Relaxed structures: Zr2Ti3VO2

A uniaxial stress strained Zr2Ti3VO2 along [010]. Positive strain is tensile. Indices refer to the conventional cell of the ordered crystal (Imm2). The atoms and the rest of the lattice relaxed, so that the only stress is the imposed one.

Zr2Ti3VO2 (Imm2), relaxed in r2SCAN:
{"group": "Imm2", "cell": {"a": 4.633, "b": 5.965, "c": 8.323}, "sites": [["O", "4d", 0, 0.2484, 0.4997], ["Ti", "2a", 0, 0, 0.3284], ["Ti", "2b", 0, 0.5, 0.3237], ["Ti", "2b", 0, 0.5, 0.673], ["V", "2a", 0, 0, 0.6746], ["Zr", "4d", 0, 0.2506, 0.0004]]}

Zr2Ti3VO2 (Imm2), relaxed in r2SCAN+D3(BJ)+SOC:
{"group": "Imm2", "cell": {"a": 4.604, "b": 5.929, "c": 8.287}, "sites": [["O", "4d", 0, 0.2482, 0.4998], ["Ti", "2a", 0, 0, 0.3274], ["Ti", "2b", 0, 0.5, 0.3232], ["Ti", "2b", 0, 0.5, 0.6737], ["V", "2a", 0, 0, 0.6752], ["Zr", "4d", 0, 0.2507, 0.0005]]}

Zr2Ti3VO2 (Imm2), relaxed in HSE12s:
{"group": "Imm2", "cell": {"a": 4.611, "b": 5.919, "c": 8.276}, "sites": [["O", "4d", 0, 0.2468, 0.4985], ["Ti", "2a", 0, 0, 0.3276], ["Ti", "2b", 0, 0.5, 0.3256], ["Ti", "2b", 0, 0.5, 0.6713], ["V", "2a", 0, 0, 0.6776], ["Zr", "4d", 0, 0.2509, 0.0004]]}

Zr2Ti3VO2 (Imm2), -1.2% uniaxial strain along [010], relaxed in r2SCAN:
{"group": "Imm2", "cell": {"a": 4.64, "b": 5.894, "c": 8.354}, "sites": [["O", "4d", 0, 0.2484, 0.4997], ["Ti", "2a", 0, 0, 0.3277], ["Ti", "2b", 0, 0.5, 0.3232], ["Ti", "2b", 0, 0.5, 0.6737], ["V", "2a", 0, 0, 0.6753], ["Zr", "4d", 0, 0.2507, 0.0003]]}

Zr2Ti3VO2 (Imm2), -1.2% uniaxial strain along [010], relaxed in PBEsol:
{"group": "Imm2", "cell": {"a": 4.586, "b": 5.85, "c": 8.299}, "sites": [["O", "4d", 0, 0.2487, 0.5004], ["Ti", "2a", 0, 0, 0.3281], ["Ti", "2b", 0, 0.5, 0.3234], ["Ti", "2b", 0, 0.5, 0.6738], ["V", "2a", 0, 0, 0.6733], ["Zr", "4d", 0, 0.2507, 0.0003]]}

Zr2Ti3VO2 (Imm2), -1.2% uniaxial strain along [010], relaxed in r2SCAN+D3(BJ)+SOC:
{"group": "Imm2", "cell": {"a": 4.611, "b": 5.858, "c": 8.318}, "sites": [["O", "4d", 0, 0.2482, 0.4998], ["Ti", "2a", 0, 0, 0.3266], ["Ti", "2b", 0, 0.5, 0.3228], ["Ti", "2b", 0, 0.5, 0.6743], ["V", "2a", 0, 0, 0.676], ["Zr", "4d", 0, 0.2507, 0.0003]]}

Zr2Ti3VO2 (Imm2), -1.2% uniaxial strain along [010], relaxed in HSE12s:
{"group": "Imm2", "cell": {"a": 4.62, "b": 5.851, "c": 8.303}, "sites": [["O", "4d", 0, 0.2466, 0.4985], ["Ti", "2a", 0, 0, 0.3267], ["Ti", "2b", 0, 0.5, 0.3255], ["Ti", "2b", 0, 0.5, 0.6718], ["V", "2a", 0, 0, 0.6784], ["Zr", "4d", 0, 0.2511, 0.0003]]}

Zr2Ti3VO2 (Imm2), -2.4% uniaxial strain along [010], relaxed in r2SCAN:
{"group": "Imm2", "cell": {"a": 4.646, "b": 5.822, "c": 8.388}, "sites": [["O", "4d", 0, 0.2484, 0.4998], ["Ti", "2a", 0, 0, 0.3268], ["Ti", "2b", 0, 0.5, 0.3227], ["Ti", "2b", 0, 0.5, 0.6744], ["V", "2a", 0, 0, 0.6761], ["Zr", "4d", 0, 0.2508, 0.0002]]}

Zr2Ti3VO2 (Imm2), -2.4% uniaxial strain along [010], relaxed in PBEsol:
{"group": "Imm2", "cell": {"a": 4.592, "b": 5.779, "c": 8.333}, "sites": [["O", "4d", 0, 0.2487, 0.5005], ["Ti", "2a", 0, 0, 0.3273], ["Ti", "2b", 0, 0.5, 0.3228], ["Ti", "2b", 0, 0.5, 0.6745], ["V", "2a", 0, 0, 0.674], ["Zr", "4d", 0, 0.2507, 0.0002]]}

Zr2Ti3VO2 (Imm2), -2.4% uniaxial strain along [010], relaxed in r2SCAN+D3(BJ)+SOC:
{"group": "Imm2", "cell": {"a": 4.617, "b": 5.787, "c": 8.352}, "sites": [["O", "4d", 0, 0.2482, 0.4998], ["Ti", "2a", 0, 0, 0.3258], ["Ti", "2b", 0, 0.5, 0.3223], ["Ti", "2b", 0, 0.5, 0.675], ["V", "2a", 0, 0, 0.6767], ["Zr", "4d", 0, 0.2508, 0.0002]]}

Zr2Ti3VO2 (Imm2), -2.4% uniaxial strain along [010], relaxed in HSE12s:
{"group": "Imm2", "cell": {"a": 4.627, "b": 5.78, "c": 8.336}, "sites": [["O", "4d", 0, 0.2465, 0.4984], ["Ti", "2a", 0, 0, 0.3257], ["Ti", "2b", 0, 0.5, 0.3254], ["Ti", "2b", 0, 0.5, 0.6724], ["V", "2a", 0, 0, 0.6793], ["Zr", "4d", 0, 0.2514, 0.0002]]}

Zr2Ti3VO2 (Imm2), -3.6% uniaxial strain along [010], relaxed in r2SCAN:
{"group": "Imm2", "cell": {"a": 4.652, "b": 5.751, "c": 8.425}, "sites": [["O", "4d", 0, 0.2484, 0.4998], ["Ti", "2a", 0, 0, 0.326], ["Ti", "2b", 0, 0.5, 0.3222], ["Ti", "2b", 0, 0.5, 0.6751], ["V", "2a", 0, 0, 0.6769], ["Zr", "4d", 0, 0.2508, 0.0001]]}

Zr2Ti3VO2 (Imm2), -3.6% uniaxial strain along [010], relaxed in PBEsol:
{"group": "Imm2", "cell": {"a": 4.599, "b": 5.707, "c": 8.37}, "sites": [["O", "4d", 0, 0.2487, 0.5005], ["Ti", "2a", 0, 0, 0.3265], ["Ti", "2b", 0, 0.5, 0.3223], ["Ti", "2b", 0, 0.5, 0.6752], ["V", "2a", 0, 0, 0.6748], ["Zr", "4d", 0, 0.2508, 0.0001]]}

Zr2Ti3VO2 (Imm2), -3.6% uniaxial strain along [010], relaxed in r2SCAN+D3(BJ)+SOC:
{"group": "Imm2", "cell": {"a": 4.622, "b": 5.716, "c": 8.389}, "sites": [["O", "4d", 0, 0.2482, 0.4999], ["Ti", "2a", 0, 0, 0.325], ["Ti", "2b", 0, 0.5, 0.3218], ["Ti", "2b", 0, 0.5, 0.6757], ["V", "2a", 0, 0, 0.6775], ["Zr", "4d", 0, 0.2509, 0.0002]]}

Zr2Ti3VO2 (Imm2), -3.6% uniaxial strain along [010], relaxed in HSE06:
{"group": "Imm2", "cell": {"a": 4.635, "b": 5.728, "c": 8.373}, "sites": [["O", "4d", 0, 0.2472, 0.499], ["Ti", "2a", 0, 0, 0.3254], ["Ti", "2b", 0, 0.5, 0.3235], ["Ti", "2b", 0, 0.5, 0.6739], ["V", "2a", 0, 0, 0.6786], ["Zr", "4d", 0, 0.2512, 0.0003]]}

Zr2Ti3VO2 (Imm2), -3.6% uniaxial strain along [010], relaxed in HSE12s:
{"group": "Imm2", "cell": {"a": 4.633, "b": 5.709, "c": 8.371}, "sites": [["O", "4d", 0, 0.2464, 0.4984], ["Ti", "2a", 0, 0, 0.3248], ["Ti", "2b", 0, 0.5, 0.3252], ["Ti", "2b", 0, 0.5, 0.6728], ["V", "2a", 0, 0, 0.6801], ["Zr", "4d", 0, 0.2516, 0.0002]]}

Zr2Ti3VO2 (Imm2), -3.6% uniaxial strain along [010], other dimensions held, relaxed in r2SCAN:
{"group": "Imm2", "cell": {"a": 4.633, "b": 5.751, "c": 8.322}, "sites": [["O", "4d", 0, 0.2484, 0.4999], ["Ti", "2a", 0, 0, 0.3254], ["Ti", "2b", 0, 0.5, 0.3219], ["Ti", "2b", 0, 0.5, 0.6755], ["V", "2a", 0, 0, 0.6772], ["Zr", "4d", 0, 0.2507, 0.0001]]}

Zr2Ti3VO2 (Imm2), -3.6% uniaxial strain along [010], other dimensions held, relaxed in PBEsol:
{"group": "Imm2", "cell": {"a": 4.579, "b": 5.707, "c": 8.266}, "sites": [["O", "4d", 0, 0.2487, 0.5005], ["Ti", "2a", 0, 0, 0.3258], ["Ti", "2b", 0, 0.5, 0.3218], ["Ti", "2b", 0, 0.5, 0.6757], ["V", "2a", 0, 0, 0.6753], ["Zr", "4d", 0, 0.2507, 0.0001]]}

Zr2Ti3VO2 (Imm2), -3.6% uniaxial strain along [010], other dimensions held, relaxed in r2SCAN+D3(BJ)+SOC:
{"group": "Imm2", "cell": {"a": 4.604, "b": 5.716, "c": 8.287}, "sites": [["O", "4d", 0, 0.2482, 0.5], ["Ti", "2a", 0, 0, 0.3245], ["Ti", "2b", 0, 0.5, 0.3214], ["Ti", "2b", 0, 0.5, 0.6761], ["V", "2a", 0, 0, 0.6778], ["Zr", "4d", 0, 0.2508, 0.0001]]}

Zr2Ti3VO2 (Imm2), -3.6% uniaxial strain along [010], other dimensions held, relaxed in HSE12s:
{"group": "Imm2", "cell": {"a": 4.614, "b": 5.709, "c": 8.272}, "sites": [["O", "4d", 0, 0.2465, 0.4987], ["Ti", "2a", 0, 0, 0.3246], ["Ti", "2b", 0, 0.5, 0.3245], ["Ti", "2b", 0, 0.5, 0.6734], ["V", "2a", 0, 0, 0.68], ["Zr", "4d", 0, 0.2515, 0]]}
